Relaxed structures from a DFT study of the reaction O-H* + HfCl4 → O-HfCl3* + HCl (first ligand exchange) on hydroxylated monoclinic ZrO2(-111), with 4.5 bridging OH per nm²

They can include metastable forms and reference structures, such as a clean host or a free molecule. Learned potentials proposed many of the starting structures, and made any amorphous part.

A slab (Cl3H11HfO78Zr36), relaxed in r2SCAN+rVV10 with the first 45 atoms held:
129
Lattice="11.9703 0 0 -4.9808 11.1149 0 0 0 27.5" pbc="T T F"
H 0.136 2.003 6.001
H 6.455 5.707 6.001
H 0.808 9.414 6
H 7.439 2.711 6.131
H 1.79 6.416 6.131
H -3.862 10.115 6.135
O -0.314 2.757 6.399
O 6.005 6.461 6.4
O 0.357 10.167 6.4
O 7.946 3.331 6.665
O 2.297 7.037 6.664
O -3.355 10.739 6.665
O 10.665 0.424 7.316
O 5.014 4.129 7.315
O -0.636 7.834 7.316
O 4.149 0.677 7.63
O 8.146 0.699 7.563
Zr 9.684 2.355 7.648
O -1.501 4.382 7.631
O 2.496 4.404 7.561
Zr 4.033 6.059 7.648
O -3.155 8.109 7.562
O 4.819 8.087 7.63
Zr -1.617 9.764 7.647
Zr 3.741 2.632 8.046
Zr -1.91 6.337 8.046
Zr 4.411 10.042 8.046
Zr 6.226 0.108 8.101
Zr 0.575 3.813 8.1
Zr 6.894 7.518 8.101
O 1.751 2.014 8.175
O 8.07 5.719 8.178
O 2.42 9.424 8.178
Zr 0.501 0.4 8.405
Zr 6.821 4.106 8.405
Zr 1.17 7.811 8.405
O 5.89 2.14 8.743
O 0.24 5.845 8.743
O 6.559 9.55 8.743
O -0.659 2.231 9.026
O 5.661 5.936 9.027
O 0.01 9.641 9.027
O 8.57 3.07 9.241
O 2.919 6.775 9.241
O -2.731 10.48 9.241
O 3.788 3.017 9.974
O -1.857 6.702 9.992
O 4.472 10.432 9.993
O 6.684 0.18 10.313
O 1.022 3.904 10.307
O 7.357 7.591 10.329
O 0.239 0.313 10.541
O 6.568 4.025 10.542
O 0.917 7.731 10.547
Zr 5.559 2.028 10.835
Zr -0.091 5.738 10.845
Zr 6.224 9.442 10.864
O 4.25 0.463 11.034
O 4.917 7.877 11.013
Zr -0.274 2.331 11.146
O -1.406 4.166 11.052
Zr 6.042 6.038 11.176
Zr 0.394 9.748 11.174
Zr 8.618 3.537 11.281
Zr 2.972 7.272 11.259
Zr -2.68 10.961 11.253
O 9.758 1.727 11.448
O 4.086 5.448 11.406
O -1.564 9.131 11.4
Zr 8.438 0.153 11.596
Zr 2.77 3.879 11.563
Zr -2.874 7.564 11.589
O 1.773 1.878 11.866
O 8.113 5.541 11.922
O 2.462 9.298 11.903
O 7.297 1.988 12.06
O 1.65 5.707 12.106
O -3.99 9.402 12.104
O 4.524 2.939 12.389
O -1.095 6.607 12.444
O 5.219 10.298 12.466
O -0.218 2.844 13.187
O 6.1 6.534 13.189
O 0.438 10.162 13.203
O 3.333 7.368 13.397
O -2.311 11.068 13.387
O 8.968 3.579 13.538
O 8.169 0.095 13.719
O 2.436 3.749 13.669
O -3.212 7.445 13.687
Zr 1.554 1.761 14.019
Zr 2.178 9.197 14.048
Zr 7.83 5.479 14.055
O 0.253 0.181 14.208
Zr 7.612 2.06 14.343
Zr 4.536 3.253 14.337
O 6.543 3.889 14.293
Zr 2.157 5.805 14.327
O 0.951 7.58 14.332
Zr -3.548 9.483 14.314
Zr -1.064 6.987 14.382
O 5.673 1.435 14.489
Zr 5.297 10.641 14.451
Zr -1.175 3.658 14.738
O 6.476 8.885 14.723
O 0.194 5.197 14.775
O 4.178 5.229 14.762
Zr 4.971 7.26 14.781
O -1.476 8.923 14.757
Zr -0.699 10.958 14.779
O 3.296 1.764 15.141
O -2.316 5.446 15.106
O 3.985 9.174 15.117
O 9.738 1.584 15.211
O 0.456 2.579 15.695
O 6.695 6.312 15.749
O 1.069 10.056 15.741
O 3.056 6.842 16.037
O -2.665 10.523 16.004
H 0.256 1.965 16.414
O 7.554 2.247 16.371
H 6.551 5.66 16.444
H 1.845 0.082 16.506
H 2.625 7.584 16.477
H 1.517 10.423 16.516
Hf 9.13 1.579 17.161
Cl 6.036 10.978 17.195
Cl 10.236 3.619 17.725
Cl 7.912 0.057 18.56

A slab (Cl3H11HfO78Zr36), relaxed in r2SCAN+rVV10 with the first 45 atoms held:
129
Lattice="11.9703 0 0 -4.9808 11.1149 0 0 0 27.5" pbc="T T F"
H 0.136 2.003 6.001
H 6.455 5.707 6.001
H 0.808 9.414 6
H 7.439 2.71 6.131
H 1.79 6.416 6.131
H -3.862 10.115 6.135
O -0.314 2.757 6.399
O 6.005 6.461 6.4
O 0.357 10.167 6.4
O 7.946 3.331 6.665
O 2.297 7.037 6.664
O -3.355 10.739 6.665
O 10.665 0.424 7.316
O 5.014 4.129 7.315
O -0.636 7.834 7.316
O 4.15 0.677 7.63
O 8.146 0.699 7.563
Zr 9.684 2.355 7.648
O -1.501 4.382 7.631
O 2.496 4.404 7.561
Zr 4.033 6.059 7.648
O -3.154 8.109 7.562
O 4.819 8.087 7.63
Zr -1.617 9.764 7.648
Zr 3.741 2.632 8.046
Zr -1.91 6.337 8.046
Zr 4.411 10.042 8.046
Zr 6.226 0.108 8.101
Zr 0.575 3.813 8.1
Zr 6.894 7.518 8.101
O 1.75 2.014 8.175
O 8.07 5.719 8.178
O 2.42 9.424 8.178
Zr 0.501 0.4 8.405
Zr 6.821 4.106 8.405
Zr 1.17 7.811 8.405
O 5.89 2.14 8.743
O 0.24 5.845 8.743
O 6.559 9.55 8.743
O -0.659 2.231 9.026
O 5.661 5.936 9.027
O 0.01 9.641 9.027
O 8.57 3.07 9.241
O 2.919 6.775 9.241
O -2.731 10.48 9.24
O 3.792 3.021 9.998
O -1.844 6.709 9.999
O 4.48 10.472 9.963
O 6.669 0.193 10.301
O 1.044 3.908 10.328
O 7.353 7.587 10.305
O 0.241 0.314 10.536
O 6.572 4.038 10.539
O 0.91 7.723 10.545
Zr 6.216 9.434 10.84
Zr 5.544 2.052 10.856
Zr -0.084 5.73 10.863
O 4.248 0.464 11.035
O -1.407 4.175 11.007
O 4.904 7.871 10.969
Zr -0.25 2.324 11.155
Zr 6.034 6.045 11.168
Zr 2.968 7.261 11.247
Zr 0.382 9.751 11.155
Zr 8.622 3.567 11.261
Zr -2.691 10.974 11.259
O 4.086 5.445 11.428
O -1.554 9.13 11.423
Zr 8.416 0.176 11.536
O 9.771 1.741 11.483
Zr 2.781 3.85 11.644
Zr -2.871 7.556 11.58
O 1.815 1.871 11.889
O 8.104 5.579 11.911
O 2.435 9.309 11.866
O 7.306 2.01 12.058
O 1.655 5.715 12.143
O -4.004 9.364 12.057
O 5.092 10.21 12.396
O 4.581 2.923 12.477
O -1.078 6.62 12.492
O -0.102 3.022 13.112
O 6.128 6.609 13.177
O 0.463 10.217 13.221
O 3.307 7.417 13.387
O -2.307 10.998 13.365
O 8.994 3.698 13.458
O 8.134 0.112 13.669
O 0.136 0.234 13.687
O 2.448 3.76 13.748
O -3.177 7.496 13.7
Zr 2.245 9.222 14.002
Zr 1.518 1.707 14.094
Zr 7.827 5.52 14.061
Zr -3.652 9.53 14.237
Zr 7.851 2.101 14.316
O 6.623 3.869 14.32
Zr 2.141 5.836 14.334
Zr 5.256 10.774 14.301
Zr -1.083 7.041 14.436
O 0.931 7.697 14.443
Zr 4.583 3.32 14.459
Zr -1.166 3.656 14.624
O 4.197 5.293 14.672
Zr -0.722 10.92 14.716
O 9.925 1.682 14.789
O 0.197 5.294 14.813
Zr 4.977 7.327 14.762
O 6.445 8.997 14.751
O 5.818 1.396 14.879
O 3.37 1.707 14.96
O -1.614 9.034 15.018
O -2.315 5.473 15.123
O 4 9.233 15.083
O 0.394 2.63 15.706
O 6.663 6.341 15.74
O -3.55 11.074 15.728
O 1.302 10.241 15.839
O 3.126 6.865 16.031
O 7.866 2.068 16.327
H 0.226 1.961 16.379
H 6.454 5.661 16.395
H 2.729 7.593 16.519
H 1.144 9.599 16.545
H -2.969 11.08 16.502
Hf 6.317 1.155 16.902
Cl 5.105 3.31 17.241
Cl 4.005 0.01 17.407
Cl 7.233 0.025 18.795

A slab (Cl3H11HfO78Zr36), relaxed in r2SCAN+rVV10 with the first 45 atoms held:
129
Lattice="11.9703 0 0 -4.9808 11.1149 0 0 0 27.5" pbc="T T F"
H 0.136 2.003 6.001
H 6.455 5.707 6.001
H 0.808 9.414 6
H 7.439 2.71 6.131
H 1.79 6.416 6.131
H -3.862 10.115 6.135
O -0.314 2.757 6.399
O 6.005 6.461 6.4
O 0.357 10.167 6.4
O 7.946 3.331 6.665
O 2.297 7.037 6.664
O -3.355 10.739 6.665
O 10.665 0.424 7.316
O 5.014 4.129 7.315
O -0.636 7.834 7.316
O 4.15 0.677 7.63
O 8.146 0.699 7.563
Zr 9.684 2.355 7.648
O -1.501 4.382 7.631
O 2.496 4.404 7.561
Zr 4.033 6.059 7.648
O -3.154 8.109 7.562
O 4.819 8.087 7.63
Zr -1.617 9.764 7.648
Zr 3.741 2.632 8.046
Zr -1.91 6.337 8.046
Zr 4.411 10.042 8.046
Zr 6.226 0.108 8.101
Zr 0.575 3.813 8.1
Zr 6.894 7.518 8.101
O 1.75 2.014 8.175
O 8.07 5.719 8.178
O 2.42 9.424 8.178
Zr 0.501 0.4 8.405
Zr 6.821 4.106 8.405
Zr 1.17 7.811 8.405
O 5.89 2.14 8.743
O 0.24 5.845 8.743
O 6.559 9.55 8.743
O -0.659 2.231 9.026
O 5.661 5.936 9.027
O 0.01 9.641 9.027
O 8.57 3.07 9.241
O 2.919 6.775 9.241
O -2.731 10.48 9.24
O 3.794 3.028 10.004
O -1.842 6.712 9.996
O 4.481 10.472 9.963
O 6.671 0.202 10.301
O 1.046 3.906 10.332
O 7.352 7.588 10.303
O 0.243 0.316 10.536
O 6.573 4.038 10.54
O 0.91 7.72 10.548
Zr 6.218 9.431 10.838
Zr 5.531 2.059 10.864
Zr -0.078 5.729 10.863
O 4.243 0.469 11.015
O -1.406 4.174 10.993
O 4.901 7.874 10.967
Zr 0.391 9.747 11.14
Zr -0.249 2.322 11.153
Zr 6.028 6.047 11.17
Zr 8.63 3.577 11.251
Zr 2.964 7.275 11.269
Zr -2.687 10.976 11.257
O 4.086 5.45 11.438
O -1.549 9.128 11.427
Zr 8.413 0.16 11.532
O 9.768 1.742 11.49
Zr -2.871 7.558 11.574
Zr 2.789 3.852 11.658
O 1.818 1.873 11.895
O 8.096 5.585 11.91
O 2.428 9.317 11.885
O 7.308 2.018 12.077
O 1.655 5.708 12.147
O -4.009 9.367 12.056
O 5.098 10.211 12.393
O 4.592 2.93 12.498
O -1.101 6.594 12.49
O -0.103 3.027 13.108
O 6.118 6.617 13.181
O 0.458 10.271 13.171
O 9 3.702 13.441
O 3.311 7.419 13.399
O -2.324 10.991 13.356
O 8.151 0.134 13.659
O 0.123 0.26 13.705
O -3.181 7.506 13.699
O 2.457 3.755 13.77
Zr 1.542 1.706 14.096
Zr 7.822 5.543 14.059
Zr 2.189 9.264 14.089
Zr 7.829 2.115 14.237
Zr -3.659 9.539 14.233
O 6.639 3.889 14.336
Zr 2.137 5.844 14.338
O 0.896 7.685 14.336
Zr 5.249 10.778 14.293
Zr -1.089 7.042 14.429
Zr 4.595 3.317 14.511
Zr -1.157 3.671 14.613
O 4.192 5.301 14.728
O 6.432 9.012 14.739
Zr -0.692 10.879 14.686
O 0.191 5.3 14.827
Zr 4.954 7.339 14.763
O 5.873 1.475 14.879
O 9.87 1.716 14.875
O 3.4 1.666 14.958
O -1.625 9.042 15.009
O -2.324 5.467 15.125
O 3.998 9.265 15.09
O 0.396 2.629 15.7
O 6.66 6.363 15.739
O 1.233 10.25 15.729
O -3.553 11.077 15.737
O 3.051 6.919 16.017
H 0.244 1.944 16.359
O 7.868 1.971 16.397
H 6.447 5.679 16.387
H 2.625 7.638 16.499
H -2.962 11.071 16.502
H 8.725 1.809 16.802
Hf 6.242 0.79 16.86
Cl 5.135 3.145 17.221
Cl -0.982 11.092 17.519
Cl 7.538 0.012 18.697
